Relaxed structures from a DFT study of F on O's site in amorphous InGaZnO4

They can include metastable forms and reference structures, such as a clean host or a free molecule. Learned potentials proposed many of the starting structures, and made any amorphous part.

A periodic cell (FGa24In24O95Zn24, charge +1), relaxed in r2SCAN:
168
Lattice="12.9229 0 0 0 12.9229 0 0 0 12.9229" pbc="T T T"
O 5.817 0.716 0.115
Ga 11.198 1.944 0.075
O 8.506 8.355 0.076
O 9.679 2.936 0.163
Ga 6.97 5.034 0.235
Ga 12.712 10.836 0.317
O 1.545 4.01 0.648
O 8.796 5.525 0.641
In 3.813 0.438 0.662
O 11.248 9.879 0.752
O 10.834 0.195 0.865
Ga 9.654 7.121 0.967
O 6.429 10.442 0.991
Ga 3.33 4.162 1.199
O 4.677 8.148 1.308
In 6.766 8.396 1.258
O 3.419 11.077 1.297
O 8.044 12.82 1.456
Ga 0.187 0.759 1.661
O 12.079 2.366 1.739
O 6.893 3.821 1.706
O 0.298 11.826 1.727
In 12.72 4.43 1.812
Ga 1.774 6.942 1.839
O 2.077 0.872 1.917
Zn 6.596 1.086 1.874
In 9.143 3.917 1.956
Ga 5.147 11.051 2.099
O 3.212 5.836 2.175
Ga 9.64 12.852 2.268
O 10.389 7.655 2.54
Zn 2.113 11.754 2.528
O 4.964 12.83 2.507
Zn 10.93 9.559 2.638
O 2.218 8.529 2.688
O 3.579 3.28 2.822
O 0.357 6.248 2.801
O 7.222 7.167 2.796
O 10.966 4.466 2.974
Ga 4.042 8.407 2.979
O 10.359 11.473 3.263
O 9.576 1.435 3.395
O 4.912 9.953 3.529
Ga 6.722 3.676 3.605
O 12.883 0.885 3.675
O 6.526 1.817 3.701
In 2.141 2.053 3.74
F 0.612 3.544 3.747
Zn 3.835 5.019 3.824
Zn 11.066 6.336 3.795
In 11.376 2.401 3.861
O 8.473 4.228 3.918
O 12.295 9.775 4.087
Zn 1.327 9.384 4.199
Ga 6.33 6.676 4.275
O 1.672 11.304 4.284
Zn 5.094 0.593 4.37
O 5.682 4.933 4.36
O 4.585 7.407 4.404
In 12.447 11.932 4.527
Zn 0.962 6.315 4.737
O 8.02 9.812 4.699
Zn 8.151 1.284 4.79
Zn 9.251 11.268 4.858
O 3.31 1.011 4.964
Zn 6.065 10.201 5.05
O 2.705 5.497 5.35
O 10.302 7.596 5.385
O 12.204 5.684 5.464
O 1.541 8.007 5.566
Ga 8.595 8.338 5.624
O 5.102 12.012 5.616
Zn 9.241 3.956 5.668
Zn 11.596 8.993 5.66
O 7.171 7.183 5.823
O 11.072 2.949 5.852
Zn 3.402 7.355 5.906
O 8.141 12.568 5.881
O 7.802 2.719 6.027
O 10.88 11.756 6.029
In 2.784 12.196 5.973
Zn 12.779 3.968 6.129
O 1.626 3.026 6.247
O 0.651 12.758 6.389
Ga 2.843 4.341 6.772
Zn 10.916 6.268 6.827
O 2.538 10.385 6.898
O 5.942 9.85 6.968
Zn 6.474 11.986 6.975
O 4.499 3.731 7.291
Zn 1.258 9.032 7.252
O 12.303 9.578 7.321
O 9.686 4.823 7.421
O 8.697 8.738 7.447
In 9.402 12.438 7.608
In 0.992 1.569 7.701
Ga 7.638 2.207 7.734
O 4.127 7.742 7.674
Zn 4.158 9.867 7.674
In 12.363 11.682 7.737
In 6.614 8.067 7.81
O 2.916 0.608 7.872
O 6.253 0.994 7.957
O 12.77 3.538 8.127
O 9.261 1.483 8.238
In 10.833 2.813 8.244
O 2.277 5.38 8.223
In 4.431 1.954 8.366
O 11.313 7.187 8.427
O 12.038 0.898 8.51
Zn 5.725 4.63 8.585
In 10.395 9.109 8.605
O 6.865 6.178 8.656
O 7.606 11.805 8.676
Ga 8.483 5.182 8.813
O 10.551 11.23 8.829
O 7.46 3.61 8.905
Ga 2.971 6.987 8.893
O 1.454 8.067 8.989
Zn 0.812 4.654 9.283
O 4.122 10.869 9.339
O 0.841 11.716 9.457
Ga 12.7 7.527 9.567
In 2.881 12.523 9.819
Ga 6.473 12.908 9.771
O 6.319 8.727 9.913
O 4.706 3.536 9.998
O 4.742 0.765 10.12
O 1.512 1.47 10.087
O 10.278 3.72 10.11
Zn 8.113 10.64 10.168
O 9.069 8.968 10.282
O 8.947 6.015 10.389
O 11.909 9 10.36
In 12.602 0.429 10.507
O 12.816 5.949 10.501
O 3.773 6.494 10.471
Ga 5.196 10.044 10.563
Zn 0.389 10.26 10.577
O 7.399 1.206 10.782
O 1.882 4.309 10.953
Ga 3.72 4.709 10.956
In 7.647 7.5 11.018
O 6.398 11.402 11.025
In 8.778 2.67 11.111
O 10.599 1.113 11.281
In 10.739 5.431 11.335
In 5.623 2.235 11.593
O 11.983 11.635 11.672
O 7.055 3.769 11.831
O 4.022 9.278 11.773
O 9.025 11.191 11.911
O 2.901 12.271 11.922
In 1.73 2.43 11.972
In 10.317 9.196 11.954
Ga 0.86 5.452 12.147
Ga 10.311 12.39 12.127
O 1.158 9.958 12.362
O 6.344 6.721 12.525
In 4.086 7.192 12.506
O 10.846 7.185 12.457
Ga 2.892 10.51 12.536
O 0.09 1.304 12.561
O 3.655 2.405 12.731
O 12.169 4.654 12.694
O 4.265 4.994 12.706
Zn 7.231 11.894 12.834
O 1.807 6.86 12.894

A periodic cell (FGa24In24O95Zn24, charge +1), relaxed in HSE06:
168
Lattice="12.9229 0 0 0 12.9229 0 0 0 12.9229" pbc="T T T"
O 5.799 0.734 0.108
Ga 11.199 1.939 0.087
O 8.5 8.358 0.076
O 9.676 2.917 0.202
Ga 6.988 5.041 0.233
Ga 12.738 10.802 0.288
In 3.81 0.434 0.636
O 1.538 4.015 0.649
O 8.812 5.533 0.633
O 11.271 9.859 0.725
O 10.863 0.188 0.885
Ga 9.662 7.133 0.957
O 6.434 10.434 1.013
Ga 3.318 4.19 1.195
O 4.687 8.126 1.303
In 6.767 8.393 1.26
O 3.421 11.072 1.286
O 8.063 12.839 1.421
Ga 0.16 0.725 1.652
O 12.093 2.363 1.737
O 6.919 3.855 1.71
O 0.324 11.801 1.68
In 12.724 4.419 1.813
Ga 1.77 6.937 1.845
O 2.064 0.859 1.887
Zn 6.594 1.066 1.866
In 9.152 3.948 1.958
Ga 5.136 11.043 2.098
O 3.207 5.839 2.187
Ga 9.64 12.837 2.265
O 10.407 7.649 2.524
Zn 2.108 11.745 2.518
O 4.955 12.823 2.491
Zn 10.931 9.566 2.622
O 2.223 8.521 2.688
O 3.593 3.288 2.795
O 0.366 6.226 2.808
O 7.22 7.191 2.804
O 10.978 4.454 2.966
Ga 4.045 8.392 2.97
O 10.311 11.433 3.238
O 9.587 1.39 3.414
O 4.91 9.941 3.52
O 12.838 0.833 3.64
Ga 6.739 3.672 3.598
O 6.52 1.816 3.69
In 2.179 2.036 3.659
F 0.645 3.489 3.745
In 11.373 2.373 3.844
Zn 3.846 5.018 3.832
Zn 11.086 6.331 3.787
O 8.493 4.192 3.918
O 12.296 9.796 4.09
Zn 1.325 9.385 4.193
O 5.7 4.934 4.342
Ga 6.331 6.68 4.276
O 1.675 11.311 4.284
Zn 5.077 0.59 4.358
O 4.582 7.396 4.397
In 12.462 11.929 4.563
O 8.013 9.814 4.722
Zn 8.146 1.288 4.788
Zn 0.966 6.301 4.758
O 3.28 1.011 4.942
Zn 9.243 11.274 4.852
Zn 6.054 10.197 5.054
O 2.711 5.48 5.364
O 10.303 7.605 5.385
O 12.204 5.676 5.475
O 1.537 8.009 5.565
Ga 8.595 8.338 5.625
O 5.092 12.019 5.617
Zn 9.262 3.916 5.68
Zn 11.601 8.999 5.66
O 11.075 2.929 5.818
O 7.166 7.197 5.819
Zn 3.398 7.348 5.903
O 8.141 12.569 5.886
O 7.796 2.714 6.029
O 10.882 11.773 6.025
In 2.772 12.208 5.974
Zn 12.749 3.945 6.152
O 1.604 3.036 6.332
O 0.646 12.761 6.409
Ga 2.828 4.344 6.8
Zn 10.905 6.267 6.828
O 2.547 10.402 6.891
O 5.938 9.85 6.978
Zn 6.472 12 6.972
Zn 1.261 9.05 7.248
O 4.477 3.723 7.312
O 12.307 9.605 7.316
O 9.691 4.813 7.441
O 8.703 8.728 7.449
In 9.397 12.45 7.594
In 0.987 1.563 7.73
Ga 7.636 2.214 7.737
O 4.095 7.753 7.678
Zn 4.152 9.868 7.688
In 12.351 11.694 7.748
In 6.632 8.083 7.812
O 2.915 0.618 7.884
O 6.251 1.006 7.962
O 9.267 1.491 8.213
O 12.722 3.545 8.16
O 2.266 5.394 8.239
In 10.82 2.813 8.315
In 4.432 1.952 8.372
O 11.318 7.217 8.409
O 12.045 0.9 8.542
Zn 5.717 4.63 8.58
O 6.854 6.186 8.62
In 10.392 9.117 8.602
O 7.612 11.83 8.679
Ga 8.46 5.195 8.801
O 10.532 11.231 8.801
O 7.449 3.625 8.886
Ga 2.953 7.001 8.903
O 1.439 8.08 8.995
Zn 0.796 4.665 9.285
O 4.12 10.863 9.359
O 0.845 11.727 9.452
Ga 12.687 7.538 9.566
In 2.889 12.524 9.817
Ga 6.48 12.92 9.777
O 6.33 8.717 9.915
O 4.694 3.542 10.011
O 4.747 0.765 10.113
O 1.515 1.467 10.101
O 10.261 3.705 10.172
Zn 8.144 10.671 10.167
O 9.073 8.982 10.281
O 8.942 6.026 10.372
O 11.902 9.014 10.353
In 12.619 0.428 10.523
O 12.797 5.963 10.502
O 3.75 6.498 10.478
Ga 5.218 10.043 10.561
Zn 0.408 10.252 10.552
O 7.391 1.234 10.773
O 1.861 4.316 10.961
Ga 3.698 4.714 10.956
In 7.662 7.512 11.025
O 6.417 11.402 11.021
In 8.769 2.667 11.175
O 10.603 1.106 11.308
In 10.731 5.44 11.333
In 5.61 2.241 11.587
O 12.007 11.641 11.67
O 7.05 3.761 11.848
O 4.055 9.277 11.78
In 10.318 9.198 11.943
O 9.057 11.192 11.915
O 2.922 12.258 11.91
In 1.723 2.442 11.975
Ga 0.847 5.467 12.149
Ga 10.344 12.384 12.147
O 1.185 9.946 12.328
O 10.824 7.194 12.43
O 6.356 6.716 12.516
In 4.095 7.192 12.499
Ga 2.912 10.503 12.523
O 0.087 1.32 12.553
O 3.639 2.396 12.711
O 12.16 4.693 12.711
O 4.243 5.006 12.699
Zn 7.248 11.864 12.84
O 1.804 6.856 12.906

A periodic cell (FGa24In24O95Zn24, charge -1), relaxed in r2SCAN:
168
Lattice="12.9229 0 0 0 12.9229 0 0 0 12.9229" pbc="T T T"
O 1.859 6.825 0.001
O 5.828 0.718 0.053
Ga 11.206 1.913 0.051
O 8.51 8.322 0.08
O 9.696 2.914 0.165
Ga 6.979 4.974 0.263
Ga 12.728 10.839 0.374
In 3.801 0.404 0.537
O 1.584 4.023 0.59
O 8.758 5.48 0.751
O 11.244 9.878 0.764
O 10.863 0.162 0.875
Ga 9.64 7.067 0.977
O 6.412 10.461 0.956
Ga 3.396 4.057 1.222
In 6.77 8.42 1.238
O 4.705 8.065 1.365
O 3.376 11.154 1.357
O 8.058 12.921 1.404
O 2.026 0.999 1.695
O 12.102 2.337 1.689
O 6.905 3.717 1.725
O 0.414 11.808 1.741
Ga 0.15 0.717 1.772
Zn 6.605 1.211 1.813
In 12.785 4.359 1.821
Ga 1.822 6.845 1.869
In 9.174 3.815 1.994
Ga 5.143 11.104 2.061
O 3.222 5.701 2.254
Ga 9.635 12.892 2.268
O 5.045 12.892 2.412
O 10.401 7.598 2.537
Zn 10.834 9.526 2.626
O 2.232 8.466 2.666
O 0.379 6.193 2.82
Zn 2.26 12.098 2.789
O 7.323 7.411 2.889
O 11.011 4.409 2.98
Ga 4.044 8.472 3.001
O 10.238 11.439 3.234
In 2.734 2.385 3.301
O 9.54 1.517 3.352
O 4.893 10.039 3.518
O 12.57 0.706 3.615
O 6.481 1.846 3.716
F 0.713 3.353 3.658
Ga 6.739 3.703 3.663
Zn 11.076 6.284 3.787
In 11.415 2.396 3.895
O 8.5 4.255 3.928
Zn 3.892 5.122 3.946
Zn 1.228 9.328 4.074
O 12.182 9.696 4.063
O 3.021 0.534 4.242
O 5.792 5.102 4.244
Zn 5.014 0.597 4.309
Ga 6.37 6.829 4.285
O 1.538 11.191 4.319
O 4.604 7.526 4.459
In 12.378 11.829 4.538
Zn 8.118 1.306 4.771
O 3.768 3.335 4.79
Zn 0.944 6.322 4.781
O 7.974 9.83 4.756
Zn 9.199 11.286 4.862
Zn 6.021 10.23 5.06
O 2.66 5.666 5.423
O 10.264 7.576 5.416
O 12.174 5.666 5.464
O 1.462 8.077 5.558
O 5.027 12.106 5.631
Zn 9.265 3.956 5.671
Ga 8.59 8.371 5.679
Zn 11.622 8.911 5.685
O 11.067 2.963 5.875
O 7.159 7.225 5.894
Zn 3.354 7.426 5.945
In 2.68 12.223 5.918
O 8.112 12.603 5.878
O 7.791 2.75 6.012
O 10.82 11.723 6.047
Zn 12.802 3.978 6.196
O 1.553 3.02 6.403
Ga 3.054 4.115 6.404
O 0.598 12.776 6.408
Zn 10.904 6.25 6.843
O 5.92 9.913 6.976
O 2.508 10.461 6.975
Zn 6.439 12.04 6.953
O 4.623 3.732 7.346
Zn 1.261 9.066 7.259
O 12.284 9.573 7.333
O 9.663 4.834 7.436
O 8.68 8.785 7.495
In 9.373 12.43 7.621
Ga 7.615 2.234 7.72
O 4.162 7.792 7.694
Zn 4.135 9.897 7.685
In 12.339 11.68 7.737
O 2.945 0.605 7.77
In 0.978 1.575 7.763
In 6.575 8.11 7.841
O 6.261 0.991 7.943
O 9.235 1.488 8.209
O 12.685 3.61 8.199
O 2.436 5.294 8.16
In 10.807 2.816 8.255
In 4.427 1.965 8.363
O 11.314 7.184 8.434
O 11.998 0.902 8.518
Zn 5.729 4.675 8.626
In 10.404 9.111 8.629
O 7.595 11.776 8.675
Ga 8.486 5.187 8.841
O 6.88 6.232 8.752
Ga 3.002 6.903 8.843
O 7.463 3.628 8.904
O 1.478 8.014 8.942
O 10.544 11.238 8.852
Zn 0.94 4.688 9.176
O 4.093 10.822 9.38
O 0.807 11.695 9.456
Ga 12.729 7.514 9.552
Ga 6.46 12.888 9.745
In 2.862 12.494 9.759
O 1.535 1.419 10.004
O 4.739 3.535 10.012
O 6.323 8.761 9.956
O 4.724 0.724 10.066
O 10.272 3.691 10.136
Zn 8.079 10.602 10.185
O 9.071 8.945 10.298
O 8.984 5.999 10.414
O 11.92 8.977 10.365
In 12.562 0.412 10.487
O 12.855 5.944 10.492
O 3.797 6.485 10.471
Ga 5.165 10.047 10.626
Zn 0.371 10.268 10.621
O 7.383 1.208 10.723
O 1.895 4.295 10.914
Ga 3.725 4.693 10.958
In 7.639 7.459 11.005
O 6.384 11.409 11.028
In 8.79 2.624 11.13
O 10.503 1.049 11.278
In 10.807 5.413 11.303
In 5.625 2.23 11.535
O 11.988 11.615 11.701
O 7.08 3.741 11.841
In 1.707 2.418 11.923
O 4.034 9.273 11.871
O 9.006 11.151 11.933
O 2.905 12.188 11.863
In 10.319 9.164 11.972
Ga 0.898 5.425 12.143
Ga 10.3 12.343 12.153
O 0.012 1.37 12.379
O 1.138 9.917 12.391
O 3.657 2.325 12.534
O 6.362 6.682 12.544
In 4.099 7.161 12.519
O 10.826 7.152 12.464
Ga 2.856 10.489 12.62
O 12.19 4.678 12.714
O 4.27 4.968 12.713
Zn 7.213 11.949 12.827

A periodic cell (FGa24In24O95Zn24, charge -1), relaxed in HSE06:
168
Lattice="12.9229 0 0 0 12.9229 0 0 0 12.9229" pbc="T T T"
O 1.853 6.824 0.013
O 5.808 0.73 0.051
Ga 11.21 1.887 0.06
O 8.503 8.323 0.083
O 9.705 2.892 0.199
Ga 6.996 4.984 0.254
Ga 12.733 10.849 0.367
In 3.794 0.406 0.525
O 1.572 4.028 0.574
O 8.78 5.49 0.73
O 11.256 9.876 0.741
O 10.861 0.145 0.87
Ga 9.651 7.08 0.966
O 6.406 10.438 0.959
Ga 3.376 4.065 1.222
In 6.767 8.407 1.24
O 3.378 11.147 1.346
O 4.709 8.041 1.359
O 8.064 12.907 1.381
O 2.035 0.972 1.707
O 12.123 2.305 1.685
O 6.927 3.759 1.72
O 0.411 11.809 1.737
Ga 0.168 0.706 1.83
Zn 6.601 1.167 1.812
In 12.794 4.332 1.814
Ga 1.814 6.834 1.877
In 9.18 3.848 1.982
Ga 5.132 11.081 2.055
O 3.207 5.691 2.268
Ga 9.632 12.869 2.257
O 5.041 12.866 2.404
O 10.421 7.595 2.523
Zn 10.844 9.537 2.615
O 2.236 8.447 2.676
O 0.374 6.17 2.822
Zn 2.279 12.095 2.789
O 7.313 7.414 2.889
O 11.024 4.381 2.96
Ga 4.048 8.445 2.995
O 10.198 11.409 3.213
In 2.775 2.385 3.283
O 9.547 1.468 3.362
O 4.897 10.011 3.506
O 12.548 0.693 3.641
F 0.737 3.323 3.633
Ga 6.754 3.7 3.641
O 6.482 1.845 3.696
Zn 11.131 6.276 3.753
In 11.39 2.379 3.884
O 8.519 4.213 3.919
Zn 3.901 5.124 3.963
Zn 1.234 9.336 4.074
O 12.191 9.724 4.066
O 5.81 5.093 4.234
O 3.034 0.544 4.254
Zn 5.022 0.579 4.3
Ga 6.374 6.821 4.288
O 1.549 11.203 4.322
O 4.603 7.501 4.452
In 12.405 11.832 4.579
Zn 8.119 1.311 4.768
O 3.749 3.339 4.798
Zn 0.947 6.318 4.802
O 7.971 9.835 4.781
Zn 9.2 11.291 4.857
Zn 6.015 10.227 5.063
O 2.659 5.66 5.439
O 10.264 7.605 5.424
O 12.168 5.669 5.462
O 1.463 8.082 5.558
O 5.046 12.092 5.624
Zn 9.267 3.933 5.685
Ga 8.588 8.377 5.69
Zn 11.62 8.935 5.684
O 11.061 2.953 5.849
O 7.157 7.236 5.89
Zn 3.356 7.42 5.948
In 2.689 12.225 5.918
O 8.124 12.606 5.886
O 7.784 2.743 6.013
O 10.83 11.732 6.046
Zn 12.766 3.963 6.208
Ga 3.038 4.099 6.401
O 0.607 12.763 6.429
O 1.53 3.027 6.45
Zn 10.888 6.264 6.836
O 5.921 9.906 6.988
O 2.529 10.464 6.957
Zn 6.452 12.043 6.955
Zn 1.265 9.082 7.256
O 12.291 9.598 7.331
O 4.58 3.715 7.371
O 9.659 4.839 7.446
O 8.679 8.776 7.507
In 9.378 12.444 7.611
Ga 7.617 2.236 7.72
O 4.141 7.799 7.703
Zn 4.137 9.894 7.706
O 2.954 0.598 7.772
In 0.987 1.558 7.77
In 6.585 8.115 7.845
In 12.335 11.686 7.75
O 6.264 0.997 7.948
O 9.247 1.499 8.186
O 12.645 3.632 8.211
O 2.42 5.32 8.176
In 10.799 2.824 8.307
In 4.432 1.952 8.368
O 11.323 7.215 8.415
O 12.009 0.915 8.53
Zn 5.715 4.666 8.618
In 10.4 9.118 8.628
O 6.862 6.232 8.716
O 7.609 11.799 8.681
Ga 8.46 5.2 8.827
O 10.534 11.241 8.827
O 7.45 3.639 8.879
Ga 2.985 6.92 8.857
O 1.466 8.031 8.952
Zn 0.922 4.703 9.171
O 4.084 10.816 9.402
O 0.809 11.709 9.456
Ga 12.719 7.529 9.553
In 2.87 12.496 9.761
Ga 6.472 12.898 9.752
O 1.551 1.418 9.987
O 4.731 3.541 10.028
O 6.333 8.754 9.966
O 4.731 0.722 10.059
O 10.255 3.685 10.18
Zn 8.091 10.612 10.179
O 9.077 8.95 10.299
O 8.975 6.009 10.396
O 11.912 8.993 10.361
In 12.573 0.425 10.484
O 12.835 5.961 10.495
O 3.781 6.495 10.483
Ga 5.175 10.041 10.629
Zn 0.366 10.279 10.62
O 7.375 1.234 10.718
O 1.88 4.312 10.913
Ga 3.71 4.702 10.958
In 7.655 7.471 11.018
O 6.392 11.407 11.022
In 8.791 2.614 11.184
O 10.486 1.043 11.287
In 10.797 5.422 11.3
In 5.617 2.236 11.535
O 12.005 11.641 11.698
In 1.709 2.437 11.893
O 7.082 3.729 11.856
O 4.045 9.272 11.878
O 9.025 11.144 11.925
O 2.919 12.188 11.858
In 10.318 9.17 11.965
Ga 0.883 5.438 12.145
Ga 10.31 12.338 12.149
O 12.92 1.434 12.312
O 10.804 7.166 12.435
O 1.144 9.936 12.385
O 3.64 2.31 12.51
O 6.371 6.676 12.534
In 4.092 7.158 12.518
Ga 2.863 10.491 12.609
O 12.176 4.726 12.734
O 4.245 4.974 12.712
Zn 7.219 11.915 12.83
